Relaxed structures from a DFT study of Cl on O's site in amorphous In-Ga-Zn oxide (In:Ga:Zn = 5:1:6)

They can include metastable forms and reference structures, such as a clean host or a free molecule. Learned potentials proposed many of the starting structures, and made any amorphous part.

A periodic cell (ClGa6In30O89Zn36, charge +1), relaxed in r2SCAN:
162
Lattice="12.7547 0 0 0 12.7547 0 0 0 12.7547" pbc="T T T"
O 10.239 0.937 0.018
Zn 12.55 8.413 0.056
In 1.256 11.758 0.074
O 7.291 0.994 0.15
O 2.024 1.05 0.324
In 8.794 2.541 0.308
Zn 2.87 9.173 0.277
O 0.902 4.394 0.425
O 6.933 3.578 0.5
Zn 10.236 6.109 0.484
Zn 9.711 9.42 0.545
In 11.816 3.488 0.801
O 3.102 11.22 1.096
In 6.267 5.324 1.349
O 6.843 7.429 1.409
O 9.253 11.192 1.414
O 4.745 1.133 1.628
Zn 2.979 4.497 1.554
O 9.892 7.742 1.589
Zn 0.552 5.835 1.726
O 6.288 10.196 1.682
O 12.654 12.113 1.691
O 0.315 7.793 1.81
In 10.642 0.367 1.983
O 3.473 8.733 2.078
In 6.753 1.072 2.17
In 1.21 1.241 2.242
O 12.05 2.026 2.178
O 11.502 5.193 2.201
O 8.886 1.806 2.328
O 4.691 4.806 2.606
O 7.958 5.117 2.704
O 2.321 2.909 2.756
In 5.436 8.654 2.76
Zn 7.915 10.531 2.757
O 2.094 5.713 2.914
Ga 3.039 10.749 2.859
In 8.322 7.126 3.034
In 11.435 7.859 3.133
In 4.338 2.593 3.337
In 1.927 7.81 3.344
O 7.236 12.24 3.482
O 6.375 2.541 3.598
O 11.16 9.81 3.63
In 12.697 11.235 3.625
O 1.9 12.487 3.564
O 1.648 9.9 3.737
In 8.266 3.321 3.768
O 10.728 12.598 3.936
Ga 11.219 4.91 4.038
O 6.112 7.118 4.041
O 8.173 9.033 4.006
O 4.47 10.483 4.047
Zn 1.677 4.097 4.205
O 10.168 6.553 4.254
Zn 8.779 0.12 4.53
In 4.393 5.785 4.537
Zn 5.554 12.091 4.528
O 10.082 3.66 4.631
O 4.304 0.917 4.686
O 0.211 7.575 4.651
O 3.417 7.639 4.825
O 3.545 3.938 4.985
O 0.046 4.669 4.959
Zn 9.696 9.886 4.967
Ga 2.626 0.319 5.168
O 8.328 1.763 5.463
Zn 12.646 9.198 5.724
In 3.382 9.556 5.777
O 12.654 11.238 5.764
O 1.792 1.787 5.885
O 9.235 11.516 5.937
Zn 11.066 12.299 5.868
In 6.46 7.684 6.001
Zn 0.435 6.25 6.101
Zn 10.023 2.465 6.194
Zn 10.028 7.076 6.154
O 10.748 8.896 6.316
O 6.228 12.349 6.338
O 2.97 11.666 6.37
Zn 3.403 2.735 6.516
O 5.058 6.198 6.657
O 5.322 9.222 6.706
In 6.633 1.676 6.757
O 8.172 6.851 6.827
O 1.544 9.263 6.794
O 11.207 1.145 6.886
O 6.617 3.737 6.89
Zn 0.326 1.839 7.139
O 11.484 6.28 7.126
Zn 7.891 11.758 7.241
Zn 8.194 4.8 7.281
Zn 1.185 11.273 7.339
Zn 4.544 12.256 7.371
O 9.769 3.814 7.557
O 1.692 6.335 7.599
O 4.61 1.441 7.722
Zn 3.549 6.918 7.695
Ga 11.275 4.742 8.006
O 3.476 3.75 8.134
O 0.567 0.229 8.243
O 0.03 3.567 8.172
Zn 11.007 8.973 8.168
In 5.489 4.759 8.305
O 7.542 0.739 8.475
Zn 1.33 8.213 8.46
Zn 5.924 9.574 8.501
Zn 11.401 12.7 8.531
Zn 1.768 4.599 8.569
O 7.523 10.63 8.734
Zn 7.981 7.246 8.88
O 3.296 8.524 8.951
O 4.829 11.202 8.993
O 7.602 5.352 9.134
O 10.873 10.88 9.097
Ga 4.037 2.224 9.348
O 9.559 8.265 9.349
O 1.384 10.714 9.267
O 4.319 6.114 9.406
O 12.4 8.343 9.423
Zn 8.866 1.26 9.775
O 10.805 1.352 9.819
Zn 1.568 0.083 9.893
Zn 11.943 3.068 9.896
O 10.995 4.832 9.873
O 6.547 8.19 9.863
In 6.404 12.297 9.93
O 2.387 1.847 10.054
O 5.169 3.597 10.111
In 9.052 10.198 10.11
In 3.249 10.321 10.082
Zn 4.669 7.779 10.264
O 1.818 4.63 10.528
In 12.473 10.226 10.458
In 9.022 4.688 10.593
O 5.064 1.089 10.724
Zn 10.81 7.496 10.671
O 8.516 12.198 10.725
O 8.247 2.76 10.894
In 4.002 5.105 11.192
O 12.663 12.258 11.241
O 2.81 11.974 11.268
Ga 11.487 0.863 11.48
Zn 0.54 5.599 11.492
In 6.173 2.597 11.649
O 8.997 6.527 11.641
O 4.284 9.162 11.623
O 12.485 2.453 11.666
O 11.013 9.356 11.821
In 1.884 2.811 11.85
O 5.887 11.657 11.948
In 7.208 7.565 11.957
O 8.099 9.566 12.015
O 5.694 6.08 12.106
O 11.886 6.669 12.095
O 1.124 9.712 12.204
Cl 2.504 6.861 12.458
In 4.15 0.138 12.646
O 3.675 3.675 12.658
O 10.057 4.174 12.69
Zn 5.612 9.946 12.711
In 7.933 11.785 12.667

A periodic cell (ClGa6In30O89Zn36, charge +1), relaxed in HSE06:
162
Lattice="12.7547 0 0 0 12.7547 0 0 0 12.7547" pbc="T T T"
O 10.218 0.909 0.016
Zn 12.555 8.426 0.068
In 1.255 11.762 0.1
O 7.303 1.038 0.15
Zn 2.906 9.191 0.234
O 2.013 1.048 0.339
In 8.806 2.561 0.316
O 6.967 3.631 0.428
O 0.9 4.406 0.43
Zn 10.263 6.118 0.467
Zn 9.672 9.407 0.524
In 11.825 3.506 0.796
O 3.096 11.224 1.116
In 6.276 5.303 1.361
O 6.875 7.386 1.402
O 9.219 11.174 1.386
O 4.761 1.148 1.589
Zn 2.982 4.511 1.559
O 9.912 7.742 1.588
Zn 0.548 5.842 1.742
O 6.242 10.146 1.684
O 12.625 12.098 1.677
O 0.314 7.8 1.829
In 10.659 0.376 1.98
O 12.039 2.034 2.145
O 3.503 8.706 2.067
In 6.748 1.081 2.159
In 1.193 1.272 2.24
O 11.505 5.186 2.199
O 8.875 1.82 2.314
O 4.691 4.832 2.601
O 2.328 2.922 2.748
O 7.952 5.115 2.726
In 5.487 8.562 2.708
Zn 7.865 10.53 2.727
Ga 3.167 10.545 2.79
O 2.093 5.728 2.921
In 8.358 7.112 3.023
In 11.438 7.882 3.141
In 4.329 2.584 3.331
In 1.91 7.805 3.371
O 6.364 2.571 3.541
O 7.206 12.251 3.456
In 12.75 11.253 3.626
O 11.225 9.822 3.669
O 1.707 9.92 3.718
O 1.688 12.617 3.658
In 8.264 3.312 3.758
O 8.213 9.023 3.947
O 10.666 12.607 3.916
Ga 11.218 4.909 4.032
O 6.108 7.101 4.058
O 4.506 10.441 4.066
Zn 1.686 4.099 4.205
O 10.185 6.559 4.245
Zn 8.743 0.119 4.524
In 4.377 5.786 4.53
Zn 5.53 12.096 4.521
O 4.257 0.895 4.63
O 10.078 3.657 4.608
O 0.208 7.587 4.659
O 3.408 7.632 4.823
O 0.048 4.68 4.943
O 3.561 3.937 4.974
Zn 9.702 9.888 4.954
Ga 2.583 0.344 5.175
O 8.299 1.775 5.456
Zn 12.627 9.217 5.719
In 3.381 9.562 5.763
O 12.64 11.234 5.774
Zn 11.057 12.306 5.826
O 9.217 11.513 5.926
O 1.815 1.815 5.951
In 6.418 7.644 6.018
Zn 0.413 6.249 6.111
Zn 10.018 2.457 6.173
Zn 10.019 7.076 6.154
O 10.73 8.891 6.327
O 6.217 12.371 6.331
O 2.969 11.678 6.357
Zn 3.418 2.761 6.531
O 5.031 6.172 6.662
O 5.3 9.184 6.719
In 6.649 1.674 6.795
O 8.148 6.849 6.823
O 1.554 9.272 6.784
O 11.201 1.133 6.88
O 6.603 3.723 6.932
O 11.462 6.256 7.123
Zn 0.319 1.832 7.157
Zn 7.87 11.74 7.229
Zn 8.181 4.788 7.302
Zn 1.19 11.276 7.338
Zn 4.531 12.273 7.366
O 9.764 3.806 7.534
O 1.679 6.34 7.614
O 4.624 1.453 7.734
Zn 3.538 6.912 7.723
Ga 11.263 4.723 8.005
O 0.021 3.567 8.188
O 3.477 3.752 8.16
Zn 10.985 9.015 8.178
O 0.565 0.221 8.26
In 5.476 4.753 8.321
O 7.544 0.727 8.485
Zn 1.331 8.232 8.457
Zn 5.905 9.574 8.506
Zn 11.405 12.702 8.536
Zn 1.761 4.601 8.586
O 7.506 10.628 8.737
Zn 7.981 7.243 8.868
O 3.293 8.524 8.984
O 4.824 11.214 8.996
O 7.607 5.349 9.149
O 10.859 10.883 9.124
O 1.392 10.718 9.286
Ga 4.043 2.222 9.361
O 4.323 6.105 9.424
O 9.548 8.275 9.359
O 12.396 8.376 9.419
Zn 8.878 1.258 9.774
O 10.815 1.34 9.838
Zn 1.565 0.079 9.915
Zn 11.933 3.064 9.911
O 10.973 4.81 9.865
O 6.539 8.17 9.853
In 6.402 12.295 9.926
O 2.407 1.833 10.084
O 5.173 3.594 10.124
In 9.024 10.187 10.108
In 3.256 10.328 10.087
Zn 4.662 7.772 10.288
O 1.83 4.622 10.543
In 12.472 10.24 10.469
In 9.024 4.682 10.593
O 5.086 1.09 10.724
Zn 10.837 7.527 10.661
O 8.522 12.184 10.704
O 8.269 2.759 10.888
In 4.005 5.09 11.199
O 2.822 11.961 11.296
O 12.669 12.258 11.26
Ga 11.494 0.86 11.5
Zn 0.576 5.614 11.52
In 6.208 2.589 11.626
O 9.004 6.507 11.637
O 4.329 9.195 11.621
O 12.488 2.45 11.681
O 11.005 9.362 11.824
In 1.889 2.804 11.862
In 7.214 7.502 11.927
O 8.03 9.536 12.004
O 5.941 11.697 11.959
O 5.664 6.098 12.123
O 11.902 6.684 12.085
O 1.124 9.725 12.216
Cl 2.522 6.874 12.462
Zn 5.782 9.934 12.621
In 7.994 11.869 12.648
In 4.163 0.117 12.651
O 3.654 3.687 12.661
O 10.074 4.168 12.69

A periodic cell (Ga6In30O90Zn36), relaxed in r2SCAN:
162
Lattice="12.7547 0 0 0 12.7547 0 0 0 12.7547" pbc="T T T"
Zn 12.455 8.456 0.037
O 7.27 0.919 0.138
Zn 2.712 8.361 0.065
In 1.337 11.646 0.081
In 8.791 2.473 0.25
Zn 4.903 10.204 0.211
O 2.014 1.056 0.28
Zn 10.238 6.177 0.358
O 0.934 4.358 0.497
O 6.957 3.544 0.567
Zn 9.761 9.497 0.569
In 11.792 3.525 0.786
O 3.295 11.336 1.078
In 6.33 5.341 1.353
O 9.197 11.229 1.422
Zn 3.015 4.629 1.471
O 6.902 7.456 1.45
O 4.759 1.277 1.564
O 9.957 7.772 1.563
O 6.277 10.236 1.584
O 12.67 12.073 1.61
Zn 0.598 5.827 1.764
O 0.377 7.795 1.754
In 10.627 0.319 1.922
O 3.569 8.716 1.928
In 6.753 1.123 2.143
O 12.007 2.022 2.125
In 1.187 1.312 2.186
O 11.533 5.222 2.202
O 8.889 1.81 2.304
O 4.713 4.858 2.573
O 2.323 2.971 2.718
O 8.001 5.135 2.714
In 5.555 8.633 2.731
Ga 3.207 10.523 2.692
Zn 7.879 10.582 2.773
O 2.143 5.766 2.947
In 8.4 7.137 3.027
In 11.489 7.871 3.089
In 4.335 2.639 3.285
In 1.953 7.845 3.337
O 7.199 12.284 3.477
O 6.375 2.568 3.609
O 1.72 9.963 3.597
In 12.746 11.297 3.599
In 8.286 3.321 3.743
O 11.246 9.816 3.652
O 1.639 12.69 3.665
O 10.708 12.601 3.898
Ga 11.237 4.927 4.03
O 8.202 9.064 3.961
O 4.548 10.435 3.997
O 6.164 7.11 4.059
Zn 1.699 4.118 4.184
O 10.209 6.59 4.245
Zn 8.767 0.146 4.504
In 4.407 5.816 4.51
Zn 5.521 12.14 4.522
O 4.247 0.92 4.6
O 10.098 3.68 4.625
O 0.243 7.607 4.628
O 3.478 7.703 4.769
O 0.069 4.697 4.95
Zn 9.724 9.932 4.926
O 3.571 3.968 4.964
Ga 2.572 0.393 5.164
O 8.336 1.785 5.464
Zn 12.627 9.238 5.682
In 3.449 9.602 5.77
O 12.649 11.255 5.766
Zn 11.073 12.336 5.83
O 9.233 11.548 5.915
O 1.821 1.855 5.987
In 6.468 7.686 6.019
Zn 0.447 6.281 6.089
Zn 10.027 7.117 6.143
Zn 10.036 2.471 6.18
O 10.739 8.931 6.306
O 2.985 11.712 6.341
O 6.22 12.398 6.334
Zn 3.441 2.808 6.522
O 5.051 6.223 6.663
O 1.574 9.296 6.696
O 5.393 9.288 6.666
In 6.664 1.708 6.799
O 8.19 6.87 6.835
O 11.234 1.165 6.882
O 6.593 3.764 6.93
O 11.481 6.292 7.089
Zn 0.343 1.872 7.21
Zn 7.891 11.771 7.241
Zn 8.171 4.827 7.284
Zn 1.198 11.294 7.315
Zn 4.532 12.323 7.377
O 9.74 3.816 7.539
O 1.679 6.377 7.596
O 4.622 1.505 7.735
Zn 3.538 6.922 7.692
Ga 11.236 4.754 7.954
O 3.458 3.819 8.139
O 12.737 3.615 8.232
Zn 10.974 9.061 8.157
O 0.575 0.22 8.271
In 5.479 4.809 8.363
Zn 1.374 8.332 8.404
O 7.556 0.729 8.499
Zn 5.956 9.629 8.479
Zn 11.393 12.741 8.539
Zn 1.754 4.668 8.619
O 7.597 10.605 8.716
O 3.373 8.6 8.826
Zn 8.024 7.282 8.918
O 4.835 11.236 8.982
O 7.563 5.396 9.122
O 10.876 10.908 9.108
O 1.379 10.614 9.219
Ga 4.028 2.314 9.354
O 4.28 6.165 9.436
O 9.644 8.221 9.387
O 12.42 8.342 9.352
O 10.795 1.388 9.838
O 10.87 5.024 9.814
Zn 1.564 0.126 9.921
Zn 8.848 1.202 9.878
O 6.58 8.244 9.861
O 2.387 1.886 10.049
Zn 11.888 3.224 9.971
In 6.385 12.318 9.962
In 3.249 10.324 10.089
O 5.119 3.686 10.151
Zn 4.712 7.844 10.189
In 9.091 10.182 10.165
Zn 11.077 7.117 10.296
In 12.484 10.22 10.458
O 1.804 4.675 10.556
In 8.902 4.708 10.633
O 5.061 1.153 10.723
O 8.421 12.155 10.802
O 8.172 2.766 10.894
O 2.795 11.991 11.238
O 12.735 12.267 11.235
In 3.904 5.296 11.312
Ga 11.559 0.876 11.466
O 12.49 2.508 11.648
O 4.135 9.066 11.609
In 6.06 2.7 11.72
O 8.862 6.49 11.704
In 1.89 2.871 11.839
Zn 0.88 5.836 11.766
O 11.077 9.565 11.898
O 5.704 11.612 11.916
O 11.934 6.692 12.024
In 7.161 7.675 12.004
O 8.182 9.548 12.027
O 5.715 6.122 12.159
O 1.21 9.596 12.181
O 2.574 6.498 12.543
In 4.104 0.313 12.582
O 3.741 3.654 12.628
O 10.288 0.96 12.731
O 10.039 4.172 12.655
In 7.679 11.6 12.724

A periodic cell (ClGa6In30O89Zn36, charge -1), relaxed in r2SCAN:
162
Lattice="12.7547 0 0 0 12.7547 0 0 0 12.7547" pbc="T T T"
O 10.238 0.857 0.019
In 7.603 11.366 0.013
In 1.293 11.704 0.042
O 9.852 4.063 0.055
Zn 12.572 8.419 0.069
O 1.993 1.156 0.244
In 8.611 2.279 0.226
O 0.648 4.338 0.206
O 7.342 0.587 0.317
Zn 4.747 10.174 0.299
Cl 4.691 6.699 0.463
Zn 10.276 6.056 0.609
Zn 9.81 9.448 0.661
In 11.648 3.363 0.789
O 6.659 3.056 0.857
O 3.176 11.451 1.047
Zn 0.535 5.829 1.406
Zn 3.284 4.597 1.485
In 6.646 5.047 1.509
O 7.156 7.216 1.501
O 6.188 9.913 1.646
O 9.138 11.061 1.565
O 12.629 12.014 1.602
O 9.98 7.741 1.721
O 3.388 8.882 1.743
O 4.645 1.148 1.84
O 0.367 7.784 1.782
In 10.552 0.234 1.975
In 6.705 1.09 2.193
In 1.232 1.349 2.188
O 12.015 1.934 2.158
O 11.534 5.155 2.182
O 8.905 1.721 2.347
O 2.402 3.016 2.642
O 2.121 5.757 2.587
In 5.342 8.222 2.559
O 4.897 4.73 2.714
Ga 3.083 10.622 2.652
O 8.234 4.973 2.86
Zn 7.711 10.429 2.869
In 8.469 7.046 3.179
In 1.994 7.801 3.185
In 11.546 7.81 3.171
In 4.389 2.649 3.412
O 7.17 12.196 3.526
In 12.721 11.301 3.61
O 1.66 12.668 3.625
O 1.694 9.923 3.656
O 6.433 2.429 3.822
O 11.304 9.744 3.786
In 8.389 3.141 3.863
O 4.37 10.707 3.935
O 10.723 12.517 3.95
Zn 1.752 4.295 3.988
Ga 11.287 4.846 4.019
O 6.351 6.983 4.063
O 8.186 8.981 4.226
O 10.294 6.511 4.34
O 3.795 7.738 4.29
Zn 5.457 12.219 4.526
Zn 8.705 0.045 4.585
O 0.381 7.553 4.616
O 10.253 3.528 4.652
In 4.675 5.775 4.701
O 4.185 1.034 4.784
O 0.156 4.721 4.891
O 3.513 4.084 4.983
Zn 9.763 9.895 5.042
Ga 2.519 0.366 5.179
In 3.43 9.644 5.541
O 8.408 1.711 5.589
Zn 12.703 9.218 5.628
In 6.725 8.033 5.846
O 12.695 11.242 5.808
Zn 11.061 12.26 5.875
O 1.754 1.812 6.003
O 9.22 11.508 6.014
Zn 0.457 6.25 6.092
Zn 10.086 7.061 6.239
Zn 10.097 2.44 6.281
O 5.413 9.515 6.272
O 6.181 12.506 6.318
O 10.852 8.866 6.352
O 2.941 11.713 6.368
Zn 3.358 2.823 6.47
O 1.691 9.178 6.635
O 5.084 6.497 6.738
In 6.611 1.809 6.792
O 6.497 3.891 6.784
O 8.207 6.92 6.814
O 11.226 1.067 6.964
Zn 0.317 1.746 7.216
O 11.546 6.226 7.177
Zn 8.115 4.846 7.267
Zn 1.241 11.21 7.349
Zn 7.745 11.769 7.272
Zn 4.48 12.444 7.331
O 9.7 3.85 7.538
O 1.696 6.491 7.631
O 4.539 1.597 7.706
Zn 3.535 7.157 7.823
O 3.371 3.951 8.049
Ga 11.192 4.73 8.081
O 12.666 3.507 8.152
Zn 10.889 9.03 8.212
Zn 5.66 9.843 8.186
In 5.417 5.005 8.316
Zn 1.084 8.301 8.322
O 7.529 10.156 8.292
O 0.561 0.095 8.355
Zn 1.627 4.646 8.447
O 7.396 0.712 8.522
Zn 11.341 12.579 8.551
O 4.036 8.865 8.7
Zn 7.956 7.29 8.882
O 4.83 11.515 9.016
O 7.585 5.402 9.099
O 1.392 10.241 9.135
O 10.761 10.839 9.179
Ga 3.962 2.49 9.259
O 9.525 8.278 9.375
O 12.269 8.275 9.463
O 4.136 6.246 9.611
O 5.375 3.552 9.743
O 10.646 1.182 9.838
Zn 11.756 2.855 9.791
Zn 1.575 0.261 9.948
Zn 8.697 1.183 9.874
O 2.34 2.038 9.973
O 10.904 4.693 9.974
In 8.718 10.118 10.019
In 3.282 10.405 10.035
In 6.133 12.665 10.209
Zn 4.914 7.898 10.258
O 6.779 8.074 10.25
O 1.356 4.705 10.365
In 12.448 10.181 10.456
O 8.136 12.033 10.714
In 8.743 4.729 10.82
Zn 10.727 7.641 10.828
O 8.093 2.706 10.953
O 4.954 1.441 11.079
Zn 12.48 5.286 11.133
O 2.731 12.064 11.167
O 12.679 12.193 11.201
In 2.781 5.984 11.278
Ga 11.455 0.744 11.478
O 4.058 9.148 11.542
O 12.406 2.35 11.563
In 5.802 3.379 11.713
O 9.271 6.599 11.694
In 1.789 2.946 11.782
O 11.099 9.367 11.944
O 5.556 11.611 12.031
O 6.95 5.239 12.069
In 7.418 7.461 12.148
O 8.271 9.484 12.079
O 1.152 9.675 12.131
O 11.892 6.657 12.249
O 3.566 4.086 12.345
Zn 2.58 8.34 12.56
In 4.091 0.4 12.721

A periodic cell (ClGa6In30O89Zn36, charge -1), relaxed in HSE06:
162
Lattice="12.7547 0 0 0 12.7547 0 0 0 12.7547" pbc="T T T"
O 10.253 0.85 0.027
In 1.306 11.694 0.049
O 9.871 4.05 0.053
Zn 12.566 8.422 0.073
O 2.008 1.153 0.25
In 8.634 2.284 0.233
O 0.642 4.344 0.195
O 7.385 0.597 0.324
Zn 4.776 10.17 0.294
Cl 4.724 6.705 0.431
Zn 10.291 6.063 0.604
Zn 9.79 9.438 0.651
O 6.682 3.055 0.847
In 11.661 3.375 0.79
O 3.183 11.437 1.054
Zn 0.53 5.834 1.406
Zn 3.284 4.608 1.484
In 6.653 5.033 1.504
O 7.17 7.188 1.488
O 9.099 11.034 1.558
O 12.643 12.016 1.601
O 9.982 7.74 1.728
O 3.371 8.841 1.749
O 6.136 9.856 1.693
O 4.663 1.151 1.826
O 0.346 7.782 1.792
In 10.587 0.278 1.979
O 12.045 1.944 2.136
In 6.714 1.094 2.175
In 1.251 1.35 2.183
O 11.533 5.143 2.177
O 8.924 1.731 2.345
In 5.318 8.155 2.539
O 2.414 3.012 2.637
O 2.115 5.766 2.583
Ga 3.102 10.574 2.638
O 4.899 4.742 2.697
O 8.217 4.976 2.873
Zn 7.667 10.418 2.854
In 8.467 7.043 3.164
In 1.973 7.801 3.191
In 11.538 7.826 3.178
In 4.399 2.654 3.391
O 7.149 12.202 3.511
O 1.68 9.927 3.623
In 12.728 11.304 3.601
O 1.612 12.71 3.652
O 6.44 2.446 3.772
In 8.391 3.14 3.849
O 11.314 9.751 3.796
O 10.712 12.514 3.925
Zn 1.758 4.296 3.978
Ga 11.284 4.848 4.012
O 4.329 10.736 3.963
O 6.329 6.971 4.052
O 8.178 8.956 4.225
O 10.295 6.514 4.326
O 3.775 7.731 4.288
Zn 5.446 12.248 4.523
Zn 8.687 0.049 4.569
O 10.246 3.532 4.637
O 0.371 7.563 4.616
In 4.657 5.782 4.695
O 4.173 1.06 4.773
O 0.156 4.732 4.873
O 3.526 4.089 4.962
Zn 9.754 9.887 5.04
Ga 2.516 0.379 5.179
In 3.43 9.655 5.544
O 8.389 1.718 5.579
Zn 12.693 9.236 5.618
In 6.717 8.008 5.823
O 12.688 11.251 5.798
Zn 11.055 12.275 5.847
O 1.763 1.815 6.023
O 9.21 11.512 5.993
Zn 0.437 6.256 6.09
Zn 10.08 7.062 6.231
Zn 10.086 2.44 6.269
O 5.403 9.469 6.279
O 6.176 12.517 6.324
O 10.844 8.866 6.358
O 2.943 11.733 6.371
Zn 3.375 2.825 6.451
O 1.695 9.201 6.625
O 5.086 6.463 6.731
In 6.629 1.799 6.834
O 6.503 3.865 6.831
O 8.192 6.923 6.812
O 11.22 1.063 6.959
Zn 0.312 1.747 7.217
O 11.531 6.213 7.175
Zn 8.115 4.843 7.283
Zn 1.241 11.225 7.342
Zn 7.742 11.758 7.263
Zn 4.477 12.459 7.343
O 9.705 3.85 7.528
O 1.694 6.508 7.626
O 4.547 1.607 7.714
Zn 3.551 7.138 7.825
O 3.362 3.952 8.035
Ga 11.189 4.722 8.083
O 12.661 3.51 8.16
Zn 10.883 9.046 8.219
Zn 5.646 9.841 8.183
In 5.425 4.995 8.331
Zn 1.1 8.321 8.324
O 7.513 10.174 8.321
O 0.564 0.104 8.368
Zn 1.625 4.666 8.448
O 7.393 0.709 8.541
Zn 11.351 12.593 8.564
O 4.026 8.859 8.714
Zn 7.951 7.288 8.891
O 4.824 11.515 9.027
O 7.593 5.395 9.111
O 1.397 10.257 9.144
Ga 3.939 2.515 9.236
O 10.762 10.848 9.193
O 9.515 8.29 9.378
O 12.273 8.302 9.454
O 4.136 6.232 9.605
Zn 11.753 2.857 9.803
O 5.339 3.557 9.766
Zn 8.697 1.18 9.892
O 10.65 1.181 9.859
Zn 1.577 0.261 9.967
O 2.366 2.028 10.008
O 10.901 4.689 9.973
In 8.723 10.126 10.017
In 3.279 10.404 10.038
In 6.129 12.65 10.216
Zn 4.896 7.89 10.271
O 6.762 8.033 10.266
O 1.362 4.702 10.366
In 12.451 10.185 10.462
O 8.136 12.035 10.707
In 8.746 4.732 10.829
Zn 10.722 7.659 10.829
O 8.104 2.715 10.964
O 4.999 1.421 11.117
Zn 12.484 5.282 11.134
O 2.742 12.053 11.179
O 12.688 12.188 11.215
In 2.787 5.963 11.28
Ga 11.473 0.745 11.489
O 4.054 9.164 11.543
O 12.422 2.347 11.567
In 5.851 3.345 11.702
O 9.27 6.594 11.694
In 1.798 2.949 11.794
O 11.098 9.374 11.945
O 6.963 5.22 12.072
In 7.423 7.446 12.145
O 8.255 9.488 12.058
O 1.144 9.677 12.136
O 5.594 11.614 12.057
O 11.893 6.664 12.235
O 3.548 4.097 12.348
Zn 2.583 8.337 12.552
In 4.098 0.389 12.726
In 7.647 11.392 12.745

A periodic cell (Ga6In30O90Zn36), relaxed in r2SCAN:
162
Lattice="12.7547 0 0 0 12.7547 0 0 0 12.7547" pbc="T T T"
In 7.59 11.393 0.042
In 1.333 11.594 0.038
Zn 12.517 8.375 0.07
O 7.308 0.687 0.21
O 2.029 1.064 0.231
In 8.738 2.294 0.214
O 0.917 4.277 0.443
Zn 4.726 10.122 0.367
Zn 10.291 6.023 0.524
Zn 9.808 9.444 0.61
In 11.78 3.424 0.722
O 6.889 3.271 0.752
O 3.21 11.37 1.088
Zn 3.095 4.696 1.429
In 6.429 5.187 1.434
O 6.904 7.321 1.454
O 9.185 11.11 1.517
O 9.961 7.713 1.646
O 12.727 12.064 1.62
O 4.702 1.161 1.737
Zn 0.59 5.767 1.705
O 3.603 8.623 1.652
O 6.256 10.075 1.67
O 0.369 7.742 1.76
In 10.593 0.256 1.937
In 1.22 1.325 2.14
O 12.022 1.953 2.095
O 11.522 5.155 2.143
In 6.747 1.088 2.153
O 8.92 1.705 2.311
O 4.755 4.846 2.61
O 2.356 2.959 2.721
O 8.154 5.052 2.687
In 5.391 8.44 2.694
O 2.158 5.787 2.836
Zn 7.811 10.479 2.873
Ga 2.979 11.142 2.874
In 8.415 7.084 3.068
In 11.533 7.82 3.141
In 2.062 7.917 3.116
In 4.375 2.676 3.321
O 1.682 9.982 3.492
O 7.224 12.247 3.517
O 6.425 2.545 3.644
In 12.685 11.266 3.58
O 1.885 12.629 3.575
In 8.368 3.232 3.736
O 11.235 9.757 3.699
O 10.807 12.56 3.918
Ga 11.274 4.865 3.995
O 6.327 7.001 4.035
O 4.386 10.758 3.963
Zn 1.755 4.21 4.103
O 8.201 8.977 4.157
O 10.271 6.514 4.284
O 3.783 7.853 4.366
Zn 8.784 0.105 4.539
O 10.235 3.515 4.522
In 4.564 5.843 4.588
O 0.398 7.616 4.575
Zn 5.547 12.232 4.559
O 4.273 1.075 4.771
O 0.123 4.726 4.895
O 3.579 4.061 4.968
Zn 9.754 9.893 5.019
Ga 2.609 0.423 5.212
O 8.395 1.764 5.5
Zn 12.719 9.222 5.631
In 3.516 9.656 5.612
O 12.737 11.248 5.746
In 6.707 7.907 5.874
Zn 11.119 12.29 5.865
O 1.797 1.84 6.015
Zn 0.506 6.292 6.039
O 9.275 11.544 5.955
Zn 10.128 2.433 6.163
Zn 10.122 7.066 6.185
O 5.531 9.52 6.235
O 10.856 8.891 6.328
O 2.991 11.746 6.379
O 6.238 12.484 6.354
Zn 3.452 2.829 6.467
O 1.716 9.228 6.619
O 5.121 6.447 6.651
In 6.706 1.764 6.825
O 8.254 6.881 6.823
O 11.27 1.108 6.94
O 6.569 3.828 6.868
O 11.602 6.267 7.114
Zn 0.366 1.797 7.284
Zn 8.184 4.829 7.251
Zn 1.268 11.22 7.335
Zn 7.854 11.757 7.26
O 9.793 3.878 7.385
Zn 4.528 12.458 7.361
O 1.757 6.491 7.599
Zn 3.596 7.151 7.729
O 4.642 1.608 7.757
Ga 11.275 4.743 7.989
O 3.448 3.925 8.05
Zn 5.755 9.847 8.144
O 0.028 3.577 8.223
Zn 10.909 9.021 8.197
O 0.582 0.086 8.335
In 5.462 4.934 8.282
Zn 1.139 8.302 8.285
O 7.614 10.201 8.33
O 7.504 0.684 8.538
Zn 1.739 4.715 8.569
O 4.06 8.893 8.584
Zn 11.36 12.62 8.56
Zn 8.019 7.231 8.869
O 4.862 11.458 8.998
O 7.594 5.34 9.11
O 1.419 10.252 9.14
O 10.791 10.839 9.164
Ga 3.975 2.444 9.297
O 4.329 6.332 9.444
O 9.609 8.183 9.399
O 12.328 8.259 9.405
O 10.734 1.274 9.849
O 10.866 4.785 9.826
Zn 8.794 1.113 9.913
Zn 11.86 3.086 9.93
Zn 1.588 0.177 9.951
O 2.354 1.949 9.974
O 5.077 3.779 10.049
In 3.316 10.342 10.024
Zn 5.009 7.986 10.134
O 6.875 8.169 10.136
In 8.774 10.032 10.069
In 6.228 12.515 10.157
In 12.455 10.138 10.444
O 1.867 4.69 10.507
In 8.94 4.639 10.644
Zn 10.855 7.378 10.683
O 8.209 11.992 10.746
O 4.991 1.306 10.901
O 8.072 2.722 10.919
O 2.767 11.981 11.178
O 12.724 12.165 11.209
In 3.924 5.383 11.266
Ga 11.551 0.777 11.457
O 4.124 9.057 11.518
O 12.509 2.39 11.606
In 5.933 2.995 11.745
Zn 0.854 5.769 11.698
O 9.069 6.438 11.733
In 1.912 2.885 11.808
O 11.092 9.306 11.893
O 5.565 11.549 12.025
O 5.919 5.748 12.146
O 11.949 6.576 12.112
In 7.288 7.502 12.099
O 8.236 9.468 12.107
O 1.191 9.56 12.136
O 2.564 6.43 12.526
O 3.79 3.68 12.586
In 4.099 0.318 12.661
O 10.279 0.816 12.715
O 9.976 4.014 12.677
Zn 2.695 8.312 12.665
